Relaxed structures from a DFT study of an O vacancy holding one H in amorphous In2O3

They can include metastable forms and reference structures, such as a clean host or a free molecule. Learned potentials proposed many of the starting structures, and made any amorphous part.

A periodic cell (1 H, 72 In and 107 O atoms, charge +1), relaxed in r2SCAN:
180
Lattice="13.4625 0 0 0 13.4625 0 0 0 13.4625" pbc="T T T"
In 5.235 3.292 0.173
O 12.75 4.466 0.162
O 11.688 6.96 0.173
H 2.07 4.23 0.347
O 7.308 7.079 0.275
O 12.404 9.751 0.397
In 4.855 10.277 0.435
O 9.622 4.65 0.629
O 1.077 7.345 0.629
In 12.697 0.26 0.735
O 5.519 1.173 0.738
In 7.072 13.316 0.671
In 5.3 6.985 0.776
O 2.792 10.503 0.811
O 11.216 1.696 0.937
In 8.09 10.5 0.914
O 8.392 1.467 1.09
O 0.441 12.088 1.139
O 7.04 3.846 1.219
In 10.916 8.393 1.418
In 8.145 5.759 1.639
In 13.018 6.023 1.646
O 6.054 11.618 1.578
O 0.391 2.107 1.686
O 3.456 6.392 1.662
O 3.156 0.197 1.757
In 2.579 8.457 1.803
In 9.986 0.238 1.869
O 3.774 2.997 1.972
O 8.515 12.27 1.959
O 4.822 8.828 2.067
In 12.66 10.731 2.354
In 2.204 11.797 2.397
In 11.881 2.76 2.542
O 6.288 6.277 2.727
O 9.632 7.095 2.664
In 4.887 1.288 2.792
In 8.089 2.738 2.764
O 1.053 9.838 2.83
O 10.631 10.037 2.779
O 11.695 12.782 2.771
In 1.983 1.711 2.94
In 3.046 4.736 2.858
O 1.099 5.447 2.88
O 12.47 7.671 2.886
O 7.675 9.655 2.871
O 11.937 4.711 3.251
O 9.92 1.91 3.403
In 6.215 8.205 3.528
O 8.399 4.694 3.574
In 6.896 11.632 3.628
O 1.328 13.299 3.675
O 6.236 0.136 3.863
O 6.281 2.786 3.856
O 3.57 11.504 3.917
O 2.657 8.121 4.005
In 9.283 8.728 3.988
In 10.21 5.514 4.187
In 0.518 8.139 4.218
O 1.897 3.378 4.337
O 12.528 1.97 4.43
In 6.363 4.891 4.398
O 3.559 1.301 4.51
O 4.255 5.019 4.511
In 10.592 11.489 4.509
In 0.237 4.662 4.633
O 12.735 11.21 4.596
In 12.957 13.386 4.615
O 8.638 12.134 4.746
In 3.815 9.712 4.917
O 7.738 7.765 4.985
O 5.862 10.555 5.235
O 5.029 7.972 5.293
In 2.864 12.901 5.272
In 6.473 1.449 5.509
In 10.628 1.886 5.483
O 1.115 6.438 5.514
In 3.363 6.617 5.56
O 10.119 9.737 5.579
O 10.925 6.678 5.694
O 10.201 3.971 5.804
O 11.126 13.181 5.834
In 3.167 2.981 5.962
O 8.529 1.587 6.083
O 13.204 8.791 6.139
O 2.362 10.338 6.313
O 0.943 12.886 6.308
O 6.831 4.312 6.383
In 0.294 10.824 6.427
O 12.993 4.195 6.473
In 6.797 8.814 6.519
In 8.584 12.864 6.661
O 4.955 2.192 6.813
In 11.155 8.449 6.776
O 6.564 13.369 7.024
O 3.758 4.808 7.064
In 8.622 3.624 7.154
O 3.83 12.781 7.156
In 11.379 5.213 7.263
In 5.701 11.471 7.313
O 1.882 2.074 7.382
O 2.893 7.553 7.393
O 7.674 10.653 7.407
In 0.689 7.293 7.478
O 11.416 1.803 7.553
In 13.382 2.632 7.795
O 5.002 9.569 7.766
In 5.454 3.925 8.008
O 6.973 7.56 8.143
In 11.592 13.185 8.087
O 12.134 7.016 8.159
In 2.926 9.639 8.231
O 12.596 11.25 8.151
In 1.885 13.431 8.153
O 9.585 5.187 8.317
O 9.663 12.454 8.317
In 5.039 0.627 8.408
O 10.093 8.8 8.549
O 1.153 5.546 8.597
O 8.808 2.43 8.85
In 3.135 5.913 8.77
O 0.04 0.616 8.928
O 1.117 8.802 8.946
In 9.066 10.531 9.036
O 12.343 3.839 9.223
O 1.986 11.495 9.171
In 8.195 6.375 9.327
O 6.869 4.695 9.387
O 5.581 2.238 9.495
O 5.521 12.229 9.537
In 5.761 8.554 9.567
O 3.24 0.661 9.673
In 10.658 2.707 9.758
O 4.061 4.356 9.861
In 0.103 10.359 9.873
In 11.15 7.618 9.953
O 4.236 7.082 10.082
In 7.4 2.683 10.325
O 4.011 9.82 10.282
O 7.444 9.756 10.292
O 11.143 0.709 10.359
In 0.301 5.043 10.37
In 3.222 2.583 10.536
In 3.583 11.967 10.531
O 9.925 11.312 10.829
In 13.133 0.256 10.906
O 6.745 7.107 10.885
O 9.44 7.023 10.974
O 12.103 9.124 11.031
O 1.323 3.388 11.129
In 5.577 5.382 11.057
O 12.294 6.259 11.159
In 2.929 8.295 11.26
In 6.592 11.352 11.309
O 10.026 3.725 11.492
O 1.62 6.559 11.476
O 13.059 11.712 11.454
In 9.655 13.257 11.629
O 8.37 1.432 11.708
O 1.247 9.446 11.735
O 6.683 3.7 12.017
O 2.298 12.697 12.049
In 8.047 8.227 12.112
In 13.288 7.919 12.434
In 11.178 10.644 12.356
O 4.874 12.004 12.386
O 3.725 2.215 12.488
O 0.195 1.154 12.598
In 11.005 5.214 12.579
O 7.95 12.248 12.596
O 4.595 5.288 12.937
O 6.673 9.757 12.925
In 1.184 11.142 12.893
In 8.594 3.095 13.078
O 3.883 8.196 13.121
In 3.74 0.259 13.219
In 0.736 3.05 13.18
In 2.525 5.932 13.251
O 10.929 12.647 13.282
O 9.54 9.326 13.376

A periodic cell (1 H, 72 In and 107 O atoms, charge +1), relaxed in HSE06:
180
Lattice="13.4625 0 0 0 13.4625 0 0 0 13.4625" pbc="T T T"
In 5.252 3.283 0.16
O 12.766 4.479 0.192
O 11.718 6.962 0.188
O 7.292 7.078 0.276
H 2.086 4.195 0.353
O 12.369 9.751 0.405
In 4.87 10.272 0.452
O 9.602 4.672 0.615
O 1.095 7.349 0.639
In 12.686 0.238 0.708
In 7.088 13.31 0.695
O 5.536 1.163 0.76
In 5.291 6.979 0.771
O 2.805 10.507 0.83
O 11.243 1.678 0.988
In 8.096 10.477 0.951
O 8.408 1.473 1.081
O 0.44 12.083 1.112
O 7.042 3.845 1.205
In 10.922 8.385 1.424
In 8.138 5.768 1.636
O 3.457 6.383 1.648
O 6.075 11.61 1.595
O 0.408 2.104 1.688
In 13.049 6.032 1.664
O 3.162 0.194 1.753
In 2.586 8.462 1.801
In 9.989 0.251 1.9
O 8.539 12.268 1.932
O 3.786 2.998 1.984
O 4.827 8.814 2.068
In 12.646 10.737 2.338
In 2.186 11.805 2.395
In 11.915 2.733 2.582
In 8.095 2.749 2.742
O 6.302 6.276 2.735
O 9.634 7.094 2.669
In 4.889 1.286 2.797
O 1.028 9.85 2.814
O 10.636 10.012 2.792
O 11.688 12.752 2.764
In 1.992 1.715 2.938
In 3.067 4.735 2.864
O 1.114 5.398 2.872
O 12.487 7.652 2.895
O 7.664 9.655 2.89
O 11.955 4.686 3.269
O 9.903 1.902 3.41
In 6.2 8.195 3.534
O 8.407 4.693 3.559
In 6.889 11.63 3.649
O 1.317 13.312 3.663
O 6.226 0.132 3.871
O 6.306 2.775 3.852
O 3.519 11.505 3.932
O 2.639 8.148 3.992
In 9.267 8.713 3.989
In 10.223 5.492 4.17
In 0.512 8.176 4.22
O 12.51 1.927 4.445
O 1.91 3.38 4.357
In 6.365 4.87 4.389
O 3.545 1.299 4.494
O 4.27 5.087 4.496
In 10.594 11.462 4.517
In 0.263 4.68 4.648
O 12.735 11.199 4.604
In 12.955 13.358 4.611
O 8.639 12.111 4.749
In 3.796 9.732 4.927
O 7.707 7.803 4.995
O 5.003 8.009 5.287
O 5.837 10.582 5.251
In 2.853 12.921 5.268
In 6.487 1.441 5.509
In 10.609 1.854 5.485
O 1.118 6.46 5.506
In 3.353 6.645 5.548
O 10.119 9.712 5.563
O 10.889 6.678 5.676
O 10.202 3.95 5.794
O 11.127 13.154 5.813
In 3.146 2.952 5.984
O 8.525 1.563 6.108
O 13.195 8.788 6.137
O 2.347 10.298 6.332
O 0.956 12.87 6.3
O 6.84 4.289 6.37
In 0.298 10.816 6.431
O 12.986 4.222 6.478
In 6.771 8.841 6.522
In 8.557 12.827 6.665
O 4.947 2.179 6.78
In 11.152 8.44 6.764
O 6.551 13.358 7.023
In 8.635 3.639 7.147
O 3.763 4.773 7.063
O 3.812 12.793 7.149
In 11.354 5.232 7.228
In 5.679 11.478 7.328
O 1.835 2.058 7.36
O 2.889 7.528 7.396
O 7.654 10.666 7.42
O 11.434 1.765 7.517
In 0.687 7.293 7.479
In 13.349 2.623 7.769
O 4.988 9.583 7.778
In 5.465 3.904 7.988
O 12.126 7.007 8.147
In 11.594 13.169 8.056
O 6.97 7.605 8.15
In 2.92 9.624 8.242
O 12.629 11.269 8.152
In 1.871 13.428 8.157
O 9.558 5.249 8.257
O 9.677 12.426 8.288
In 5.02 0.631 8.397
O 10.155 8.857 8.544
O 1.159 5.579 8.631
In 3.147 5.886 8.755
O 0.033 0.6 8.936
O 8.859 2.511 8.864
O 1.097 8.822 8.917
In 9.056 10.528 9.043
O 12.363 3.79 9.247
O 2.001 11.503 9.179
In 8.171 6.393 9.31
O 5.664 2.234 9.411
O 6.848 4.721 9.375
O 5.491 12.243 9.545
In 5.744 8.555 9.574
O 3.234 0.708 9.653
In 10.676 2.703 9.818
O 4.06 4.324 9.86
In 11.155 7.632 9.947
In 0.109 10.361 9.872
O 4.216 7.068 10.073
In 7.418 2.702 10.309
O 3.99 9.8 10.28
O 7.411 9.781 10.289
O 11.13 0.704 10.362
In 0.287 5.045 10.371
In 3.584 11.959 10.529
In 3.179 2.593 10.565
O 9.909 11.308 10.843
In 13.101 0.238 10.899
O 6.718 7.115 10.891
O 9.405 7.099 10.91
In 5.567 5.378 11.046
O 12.121 9.118 11.037
O 1.324 3.428 11.18
O 12.284 6.259 11.16
In 2.943 8.278 11.288
In 6.585 11.362 11.321
O 13.084 11.704 11.449
O 10.076 3.752 11.523
O 1.613 6.569 11.514
In 9.649 13.257 11.631
O 8.443 1.489 11.669
O 1.262 9.441 11.751
O 6.694 3.702 12
In 8.026 8.229 12.116
O 2.331 12.698 12.054
In 13.303 7.917 12.44
In 11.177 10.637 12.35
O 4.869 11.976 12.394
O 3.788 2.182 12.468
O 0.155 1.163 12.577
In 11.042 5.211 12.622
O 7.914 12.326 12.554
O 4.591 5.279 12.927
O 6.7 9.781 12.946
In 1.219 11.149 12.882
In 8.6 3.114 13.065
O 3.919 8.225 13.124
In 3.77 0.246 13.229
In 0.701 3.042 13.199
O 10.946 12.647 13.248
In 2.511 5.897 13.263
O 9.527 9.316 13.392

A periodic cell (72 In and 108 O atoms), relaxed in r2SCAN:
180
Lattice="13.4625 0 0 0 13.4625 0 0 0 13.4625" pbc="T T T"
O 11.764 6.9 0.206
In 5.233 3.271 0.255
O 7.354 7.074 0.329
O 12.603 4.296 0.391
O 12.453 9.695 0.41
In 4.906 10.245 0.457
O 9.615 4.617 0.677
O 1.131 7.373 0.656
In 7.121 13.281 0.686
In 12.712 0.192 0.779
O 5.568 1.123 0.767
O 1.904 4.333 0.843
In 5.344 6.987 0.817
O 2.841 10.486 0.842
In 8.156 10.47 0.95
O 11.217 1.634 0.951
O 8.409 1.446 1.135
O 0.464 12.018 1.19
O 7.053 3.83 1.269
In 10.959 8.33 1.437
O 6.102 11.592 1.604
In 8.16 5.738 1.694
In 13.143 5.976 1.668
O 3.514 6.458 1.706
O 3.204 0.143 1.784
O 0.366 1.935 1.751
In 10.007 0.235 1.947
In 2.632 8.448 1.878
O 8.557 12.247 1.987
O 3.916 2.939 2.071
O 4.878 8.84 2.127
In 12.729 10.612 2.403
In 2.246 11.75 2.442
In 11.923 2.774 2.498
In 2.933 4.721 2.746
O 9.663 7.062 2.698
In 4.949 1.239 2.834
In 8.131 2.739 2.797
O 6.313 6.256 2.78
O 10.664 10.009 2.782
O 11.706 12.741 2.813
In 2.041 1.67 2.918
O 12.488 7.684 2.879
O 7.729 9.63 2.901
O 1.137 9.774 2.883
O 1.117 5.824 3.162
O 12.005 4.689 3.313
O 9.954 1.915 3.43
O 8.417 4.683 3.627
In 6.268 8.185 3.577
In 6.935 11.595 3.654
O 1.383 13.262 3.705
O 6.242 0.076 3.946
O 6.345 2.732 3.907
In 9.349 8.712 4.015
O 3.617 11.473 3.965
O 2.725 8.092 4.105
In 10.248 5.489 4.212
In 0.59 7.934 4.224
O 1.863 3.374 4.251
O 12.543 1.95 4.434
In 6.322 4.831 4.408
O 3.571 1.295 4.53
O 4.194 4.919 4.484
In 10.645 11.476 4.504
O 12.792 11.187 4.598
In 12.999 13.374 4.61
In 0.256 4.653 4.708
O 8.684 12.108 4.765
O 7.81 7.767 5.023
In 3.868 9.678 4.974
O 5.098 7.917 5.345
O 5.914 10.515 5.271
In 2.903 12.89 5.297
In 10.683 1.875 5.504
In 6.525 1.417 5.56
In 3.414 6.564 5.592
O 10.199 9.727 5.599
O 1.188 6.364 5.685
O 10.985 6.658 5.715
O 10.231 3.958 5.836
O 11.172 13.153 5.85
In 3.212 3.007 5.893
O 8.586 1.559 6.118
O 13.272 8.737 6.149
O 0.978 12.853 6.331
O 6.855 4.281 6.404
O 2.427 10.329 6.365
In 0.352 10.774 6.412
O 13.001 4.155 6.527
In 6.849 8.786 6.558
In 8.648 12.832 6.684
O 4.974 2.169 6.817
In 11.231 8.435 6.799
O 3.816 4.793 7.082
O 6.627 13.346 7.075
In 8.653 3.602 7.179
O 3.88 12.761 7.18
O 1.918 2.06 7.327
In 11.407 5.203 7.29
In 5.759 11.452 7.348
O 2.976 7.539 7.448
O 7.734 10.633 7.433
O 11.466 1.768 7.578
In 0.752 7.278 7.551
In 13.429 2.598 7.826
O 5.068 9.55 7.799
In 5.489 3.882 8.036
In 11.66 13.148 8.083
O 12.186 6.982 8.203
O 7.027 7.534 8.184
O 12.66 11.213 8.155
In 1.93 13.416 8.161
In 2.986 9.617 8.268
O 9.73 12.422 8.338
In 5.065 0.615 8.425
O 9.623 5.164 8.35
O 10.163 8.776 8.573
O 1.214 5.513 8.656
In 3.197 5.89 8.799
O 8.858 2.42 8.883
O 0.095 0.594 8.962
O 1.176 8.785 8.993
In 9.125 10.5 9.059
O 2.038 11.487 9.2
O 12.414 3.776 9.292
O 6.903 4.672 9.422
In 8.235 6.344 9.372
O 5.657 2.212 9.494
In 5.806 8.52 9.604
O 5.558 12.217 9.565
O 3.266 0.672 9.69
In 10.703 2.682 9.802
O 4.099 4.316 9.893
In 0.158 10.348 9.897
In 11.2 7.577 9.992
O 4.287 7.048 10.132
O 7.487 9.731 10.31
O 4.061 9.8 10.296
O 11.184 0.687 10.396
In 7.45 2.663 10.363
In 0.351 5.02 10.419
In 3.226 2.572 10.605
In 3.628 11.952 10.558
In 13.172 0.238 10.942
O 6.79 7.074 10.929
O 9.972 11.276 10.853
O 9.479 7.014 11.001
In 5.617 5.346 11.102
O 12.16 9.09 11.051
O 12.324 6.198 11.215
O 1.373 3.416 11.266
In 2.982 8.288 11.296
In 6.643 11.326 11.332
O 10.041 3.706 11.529
O 1.654 6.575 11.507
O 13.109 11.69 11.476
O 8.413 1.399 11.74
In 9.709 13.226 11.663
O 1.304 9.448 11.757
O 6.707 3.66 12.06
In 8.089 8.203 12.149
O 2.351 12.68 12.079
In 11.229 10.607 12.381
O 4.925 11.969 12.404
O 3.797 2.171 12.518
In 13.34 7.916 12.476
O 0.226 1.113 12.645
O 8.005 12.22 12.614
In 11.036 5.159 12.657
In 1.236 11.128 12.93
O 4.642 5.281 12.981
O 6.745 9.744 12.955
In 8.602 3.063 13.118
O 4.011 8.242 13.117
In 3.801 0.223 13.255
In 0.721 3.011 13.297
In 2.585 5.945 13.272
O 10.977 12.586 13.295
O 9.594 9.284 13.402

A periodic cell (1 H, 72 In and 107 O atoms, charge -1), relaxed in r2SCAN:
180
Lattice="13.4625 0 0 0 13.4625 0 0 0 13.4625" pbc="T T T"
In 0.747 3.166 0.012
O 11.755 6.838 0.197
O 7.287 6.961 0.168
O 12.45 9.575 0.295
In 5.156 3.229 0.392
In 6.984 13.344 0.528
In 4.902 10.396 0.631
O 9.607 4.595 0.659
O 1.098 7.283 0.654
In 12.618 0.219 0.83
O 12.508 4.275 0.787
In 5.311 6.784 0.778
O 2.806 10.595 0.759
O 5.404 1.16 0.927
O 11.109 1.659 0.941
In 8.388 10.574 0.897
O 8.259 1.513 1.147
O 0.291 11.935 1.157
O 6.931 3.963 1.324
In 10.826 8.334 1.257
O 2.981 0.121 1.608
In 8.174 5.782 1.641
O 3.436 6.348 1.636
O 0.349 2.024 1.827
O 3.475 3.148 1.816
In 13.004 6.107 1.792
In 2.631 8.399 1.778
O 5.838 11.92 1.829
O 8.468 12.35 1.936
In 9.858 0.42 2.1
In 11.837 2.932 2.427
In 12.764 10.291 2.36
In 2.049 11.781 2.395
O 9.615 7.14 2.527
O 4.645 9.202 2.506
O 10.631 10.048 2.648
O 6.283 6.41 2.719
In 4.774 0.126 2.796
In 7.94 2.813 2.818
O 12.556 7.958 2.816
O 7.787 9.727 2.837
In 2.152 1.759 2.873
O 1.276 9.788 2.862
O 11.595 12.994 2.874
In 3.007 4.798 2.959
O 1.051 5.522 3.059
O 11.93 4.823 3.449
O 9.874 2.144 3.452
In 6.299 8.329 3.515
O 8.382 4.81 3.618
In 7.131 11.64 3.68
O 1.355 13.382 3.684
O 3.644 11.75 3.792
O 6.484 0.173 3.917
O 2.668 7.966 4.037
O 6.332 2.98 4.072
In 9.47 8.65 4.065
In 10.176 5.508 4.307
In 0.585 7.908 4.26
O 3.713 1.197 4.423
O 12.538 2.17 4.412
O 1.985 3.353 4.368
O 12.837 11.244 4.436
In 10.713 11.57 4.402
In 6.405 5.042 4.493
In 12.982 0.061 4.556
O 4.292 5.04 4.573
In 3.861 9.764 4.597
In 0.197 4.429 4.746
O 8.81 12.327 4.734
O 7.745 7.858 4.976
O 5.902 10.617 5.202
O 10.595 7.198 5.292
O 5.047 8.044 5.315
In 2.807 12.925 5.312
In 6.47 1.508 5.494
In 10.742 2.015 5.565
O 1.018 6.293 5.59
In 3.407 6.626 5.592
O 10.175 9.939 5.57
O 11.244 13.29 5.829
In 3.272 2.955 5.959
O 10.302 4.098 5.962
O 13.171 8.764 6.035
O 8.599 1.737 6.111
O 2.438 10.383 6.087
In 0.313 10.771 6.316
O 0.935 12.83 6.33
O 6.878 4.593 6.531
In 6.743 8.817 6.53
In 8.722 13.062 6.647
O 13.132 4.071 6.682
In 11.124 8.545 6.765
O 5.055 2.284 6.872
O 6.666 13.43 7.021
O 3.926 12.807 7.113
O 1.987 1.876 7.215
In 8.616 3.698 7.226
O 3.698 4.818 7.175
In 5.75 11.525 7.248
O 2.788 7.517 7.312
In 0.589 7.248 7.445
O 7.647 10.587 7.456
In 11.503 4.991 7.582
O 11.524 1.822 7.681
O 4.955 9.712 7.892
O 12.003 6.984 8.038
In 2.892 9.533 8.023
In 0.224 2.639 8.139
In 5.467 4.08 8.065
O 12.655 11.263 8.082
In 11.714 13.188 8.073
O 6.848 7.581 8.18
In 1.975 13.337 8.163
O 9.565 5.278 8.326
O 9.736 12.483 8.285
In 5.124 0.651 8.407
O 10.12 8.854 8.56
O 0.967 8.959 8.611
O 1.057 5.726 8.79
O 8.819 2.425 8.889
In 3.055 6.026 8.888
O 0.153 0.519 8.996
In 9.071 10.575 9.039
O 2.196 11.361 9.154
O 12.234 3.897 9.28
In 8.134 6.433 9.298
O 5.524 2.32 9.539
O 6.966 4.657 9.487
O 5.65 12.292 9.547
O 3.351 0.588 9.646
In 5.739 8.693 9.623
In 10.688 2.595 9.813
O 3.838 7.747 9.756
In 0.17 10.391 9.814
O 1.409 3.093 9.968
O 4.177 4.602 9.952
In 11.134 7.605 9.954
In 3.375 2.613 10.381
In 7.411 2.602 10.37
O 7.522 9.725 10.404
O 11.26 0.683 10.467
In 0.32 4.897 10.507
In 3.726 11.975 10.522
O 10.019 11.307 10.781
O 6.511 7.131 10.922
O 9.325 7.125 10.89
In 13.294 0.342 11.014
O 12.211 9.104 10.951
O 4.572 10.046 11.002
In 5.766 5.226 11.238
O 12.294 6.285 11.178
In 6.521 11.263 11.413
O 13.166 11.728 11.405
O 10.081 3.645 11.56
O 1.787 6.546 11.567
In 3.139 8.38 11.572
O 8.398 1.339 11.736
O 1.362 9.445 11.699
In 9.735 13.196 11.675
H 13.07 3.843 11.876
O 2.354 12.7 11.96
O 6.747 3.553 12.127
In 7.956 8.256 12.099
In 11.316 10.615 12.266
O 3.796 2.296 12.375
In 13.382 7.864 12.4
O 8.026 12.17 12.629
O 5.105 12.322 12.592
In 11.172 5.021 12.691
O 0.281 1.208 12.757
In 1.239 11.173 12.862
O 4.579 5.202 12.98
In 3.7 0.376 13.131
In 8.656 3.025 13.115
O 9.592 9.293 13.237
O 6.744 9.832 13.201
O 11.026 12.53 13.242
In 2.356 5.514 13.335
O 4.093 8.337 13.427

A periodic cell (1 H, 72 In and 107 O atoms, charge -1), relaxed in HSE06:
180
Lattice="13.4625 0 0 0 13.4625 0 0 0 13.4625" pbc="T T T"
In 0.796 3.238 0.011
O 7.29 6.946 0.15
O 11.846 6.858 0.179
In 5.197 3.184 0.365
O 12.408 9.709 0.355
O 9.604 4.629 0.604
In 4.899 10.407 0.642
In 7.053 13.31 0.615
In 12.687 0.344 0.664
In 5.324 6.782 0.743
O 1.12 7.324 0.687
O 12.514 4.248 0.791
O 2.748 10.507 0.85
O 5.442 1.104 0.894
In 8.4 10.464 0.992
O 0.342 12.118 1.048
O 11.165 1.624 1.074
O 8.34 1.477 1.152
O 6.987 3.894 1.288
In 10.957 8.317 1.349
O 2.991 0.096 1.621
In 8.183 5.768 1.622
O 3.472 6.339 1.637
In 2.648 8.41 1.72
O 0.428 2.018 1.77
O 3.567 3.056 1.837
In 13.09 6.048 1.79
O 5.852 11.912 1.866
O 8.509 12.289 1.941
In 9.917 0.348 2.152
In 12.499 10.805 2.244
In 1.983 11.793 2.417
In 11.97 2.877 2.494
O 9.606 7.12 2.511
O 4.665 9.205 2.466
O 6.307 6.384 2.681
O 10.584 9.986 2.723
In 4.769 0.116 2.795
In 7.966 2.779 2.822
O 0.867 10 2.85
In 2.152 1.73 2.92
In 3.132 4.715 2.929
O 1.129 5.194 2.877
O 12.45 7.689 2.869
O 7.745 9.701 2.901
O 11.585 12.724 2.887
O 9.852 2.041 3.493
O 11.992 4.719 3.51
In 6.245 8.289 3.492
O 8.414 4.779 3.595
In 7.122 11.639 3.717
O 1.309 13.364 3.721
O 3.599 11.76 3.778
O 6.487 0.189 3.901
O 2.531 8.207 3.877
O 6.354 2.997 4.072
In 9.381 8.557 4.072
In 0.433 8.303 4.168
In 10.229 5.455 4.258
O 3.701 1.138 4.424
O 12.521 1.99 4.416
O 2.061 3.336 4.423
In 6.434 5.051 4.498
O 4.317 5.231 4.536
In 3.88 9.85 4.587
In 10.644 11.486 4.605
In 0.325 4.549 4.735
In 12.969 13.41 4.702
O 12.722 11.277 4.753
O 8.767 12.303 4.804
O 7.629 7.788 4.98
O 5.89 10.663 5.227
O 10.465 7.118 5.323
O 4.953 8.128 5.252
In 2.79 12.899 5.34
O 1.018 6.482 5.386
In 3.265 6.791 5.379
In 6.468 1.508 5.485
In 10.737 1.994 5.562
O 10.009 9.819 5.611
O 11.119 13.299 5.914
In 3.253 2.895 6.036
O 10.331 4.067 5.957
O 13.053 8.789 6.03
O 8.572 1.767 6.135
O 2.429 10.363 6.085
O 0.966 12.788 6.397
O 6.884 4.571 6.526
In 6.699 8.812 6.527
In 0.307 10.737 6.539
O 13.219 4.164 6.659
In 8.732 13.141 6.681
In 11.041 8.463 6.76
O 5.064 2.244 6.865
O 6.667 13.427 7.039
O 3.931 12.793 7.131
O 1.953 1.821 7.213
In 8.637 3.725 7.217
O 3.699 4.703 7.193
O 2.771 7.492 7.223
In 0.575 7.28 7.344
In 5.768 11.527 7.272
In 11.514 4.985 7.549
O 7.606 10.519 7.509
O 11.578 1.841 7.666
O 4.966 9.705 7.88
O 12.011 6.972 8.012
In 2.923 9.498 7.999
In 0.222 2.638 8.101
In 5.485 4.051 8.053
O 6.835 7.576 8.176
O 12.637 11.359 8.228
In 11.655 13.23 8.165
In 1.984 13.328 8.206
O 9.572 5.321 8.279
O 9.679 12.48 8.321
In 5.123 0.635 8.423
O 0.898 9.126 8.378
O 10.165 8.88 8.586
O 1.071 5.913 8.819
In 3.084 6.001 8.784
O 8.874 2.488 8.893
O 0.18 0.562 9.014
In 9.054 10.558 9.051
O 12.25 3.907 9.24
O 2.222 11.342 9.181
In 8.13 6.432 9.275
O 5.553 2.318 9.517
O 6.974 4.66 9.469
In 5.739 8.684 9.618
O 5.64 12.297 9.59
O 3.361 0.606 9.661
O 3.779 7.781 9.665
In 10.717 2.622 9.847
In 0.196 10.377 9.849
O 1.479 3.21 9.851
O 4.19 4.628 9.951
In 11.147 7.609 9.955
In 7.433 2.607 10.343
O 11.251 0.659 10.401
In 3.381 2.634 10.381
In 0.327 4.93 10.442
O 7.513 9.717 10.434
In 3.733 11.949 10.543
O 9.31 7.151 10.845
O 9.999 11.286 10.807
O 6.486 7.13 10.925
In 13.272 0.296 10.984
O 12.246 9.087 10.977
O 4.582 10.008 10.971
O 12.296 6.289 11.149
In 5.779 5.216 11.224
O 13.187 11.716 11.424
In 3.16 8.364 11.533
In 6.518 11.244 11.45
O 10.172 3.638 11.594
O 1.793 6.596 11.625
O 8.488 1.399 11.686
O 1.383 9.443 11.679
In 9.715 13.188 11.655
H 13.158 3.93 11.859
O 2.37 12.672 11.989
O 6.774 3.551 12.095
In 7.97 8.249 12.103
In 11.3 10.608 12.269
O 3.838 2.25 12.355
In 13.423 7.827 12.387
O 0.257 1.352 12.615
O 5.016 12.184 12.628
O 7.982 12.237 12.594
In 11.211 5.041 12.712
In 1.255 11.146 12.87
O 4.611 5.173 12.981
In 3.724 0.346 13.146
In 8.667 3.032 13.112
O 6.769 9.837 13.242
O 11.069 12.59 13.186
In 2.403 5.535 13.347
O 9.613 9.251 13.3
O 4.106 8.329 13.389
